Relaxed structures: P63/mmc InSe(0001) on Pnnm InS(010)

4 cells of InSe(0001) on 3 of InS(010), with [11-20] along [001]; the film is strained by −1.8% and −3.5% in the plane and +1.7% along its normal. The learned potential PET-MAD placed the film on the substrate, for up to three pairs of terminations. DFT then relaxed up to 6 Å on each side of the interface, with the rest of the substrate held and the rest of the film rigid, and the same atoms of each slab alone.

The interface (54 In, 30 S and 24 Se atoms), relaxed in r2SCAN+rVV10:
108
Lattice="3.9544 0 0 0 13.463 0 0 0 64.8" pbc="T T F"
S 1.962 1.839 6.662
S 1.962 6.327 6.662
S 1.962 10.815 6.662
In 3.935 0.786 7.646
In 3.935 5.273 7.646
In 3.935 9.761 7.646
In 0.001 3.924 10.073
In 0.001 8.412 10.073
In 0.001 12.9 10.073
S 1.977 2.329 10.409
S 1.977 6.816 10.409
S 1.977 11.304 10.409
S 0 0.085 12.506
S 0 4.572 12.506
S 0 9.06 12.506
In 1.977 1.684 12.866
In 1.977 6.171 12.866
In 1.977 10.659 12.866
In 1.977 2.804 15.416
In 1.977 7.292 15.416
In 1.977 11.779 15.416
S 0 4.403 15.777
S 0 8.891 15.777
S 0 13.378 15.777
S 1.977 2.159 17.856
S 1.977 6.647 17.856
S 1.977 11.135 17.856
In 0 0.56 18.216
In 0 5.048 18.216
In 0 9.535 18.216
In 0 3.928 20.766
In 0 8.415 20.766
In 0 12.903 20.766
S 1.977 2.328 21.127
S 1.977 6.816 21.127
S 1.977 11.304 21.127
S 0 0.085 23.206
S 0 4.572 23.206
S 0 9.06 23.206
In 1.977 1.684 23.566
In 1.977 6.171 23.566
In 1.977 10.659 23.566
In 1.977 2.804 26.116
In 1.977 7.292 26.116
In 1.977 11.779 26.116
S 0 4.403 26.477
S 0 8.891 26.477
S 0 13.378 26.477
S 1.936 6.697 28.518
S 1.86 2.204 28.629
S 2.1 10.89 28.554
In 3.835 0.637 28.933
In 0.177 9.102 28.928
In 3.906 5.024 28.965
In 3.107 12.085 30.763
In 0.856 8.607 31.567
In 3.296 4.845 31.706
S 1.137 11.192 32.11
S 2.839 7.407 32.513
S 1.329 3.814 32.653
Se 1.077 1.804 35.532
Se 3.085 5.194 35.54
Se 1.073 8.569 35.523
Se 3.056 11.924 35.502
In 1.104 4.075 36.84
In 3.054 7.454 36.846
In 1.078 10.833 36.839
In 3.055 0.712 36.857
In 3.059 0.716 39.629
In 1.084 4.082 39.62
In 3.058 7.449 39.626
In 1.082 10.816 39.623
Se 1.082 1.822 40.947
Se 3.059 5.188 40.947
Se 1.082 8.553 40.947
Se 3.059 11.919 40.947
Se 3.062 0.719 44.109
Se 1.085 4.084 44.109
Se 3.062 7.45 44.109
Se 1.085 10.816 44.109
In 1.085 1.825 45.435
In 3.062 5.191 45.435
In 1.085 8.557 45.435
In 3.062 11.923 45.435
In 1.083 1.819 48.223
In 3.06 5.185 48.223
In 1.083 8.551 48.223
In 3.06 11.917 48.223
Se 3.061 0.714 49.548
Se 1.083 4.079 49.548
Se 3.061 7.445 49.548
Se 1.083 10.811 49.548
Se 1.084 1.817 52.713
Se 3.061 5.183 52.713
Se 1.084 8.548 52.713
Se 3.061 11.914 52.713
In 3.061 0.71 54.038
In 1.083 4.076 54.038
In 3.061 7.442 54.038
In 1.083 10.807 54.038
In 3.071 0.714 56.822
In 1.094 4.08 56.822
In 3.071 7.445 56.822
In 1.094 10.811 56.822
Se 1.094 1.821 58.147
Se 3.071 5.187 58.147
Se 1.094 8.553 58.147
Se 3.071 11.918 58.147

The strained slab of P63/mmc InSe(0001) alone (24 In and 24 Se atoms), relaxed in r2SCAN+rVV10:
48
Lattice="3.9544 0 0 0 13.463 0 0 0 35.84" pbc="T T F"
Se 1.085 1.82 6.603
Se 3.061 5.185 6.604
Se 1.084 8.551 6.604
Se 3.062 11.918 6.604
In 3.061 0.715 7.929
In 1.084 4.079 7.93
In 3.061 7.445 7.929
In 1.084 10.811 7.929
In 3.056 0.711 10.713
In 1.079 4.076 10.713
In 3.057 7.442 10.714
In 1.079 10.808 10.714
Se 1.079 1.817 12.037
Se 3.056 5.183 12.037
Se 1.079 8.549 12.037
Se 3.056 11.914 12.037
Se 3.059 0.714 15.199
Se 1.081 4.079 15.199
Se 3.059 7.445 15.199
Se 1.081 10.811 15.199
In 1.081 1.82 16.525
In 3.059 5.186 16.525
In 1.081 8.552 16.525
In 3.059 11.918 16.525
In 1.079 1.814 19.312
In 3.057 5.18 19.312
In 1.079 8.546 19.312
In 3.057 11.912 19.312
Se 3.057 0.709 20.638
Se 1.08 4.074 20.638
Se 3.057 7.44 20.638
Se 1.08 10.806 20.638
Se 1.08 1.812 23.803
Se 3.058 5.178 23.803
Se 1.08 8.544 23.803
Se 3.058 11.909 23.803
In 3.057 0.705 25.128
In 1.08 4.071 25.128
In 3.057 7.437 25.128
In 1.08 10.803 25.128
In 3.068 0.709 27.912
In 1.091 4.075 27.912
In 3.068 7.44 27.912
In 1.091 10.806 27.912
Se 1.091 1.816 29.237
Se 3.068 5.182 29.237
Se 1.091 8.548 29.237
Se 3.068 11.913 29.237
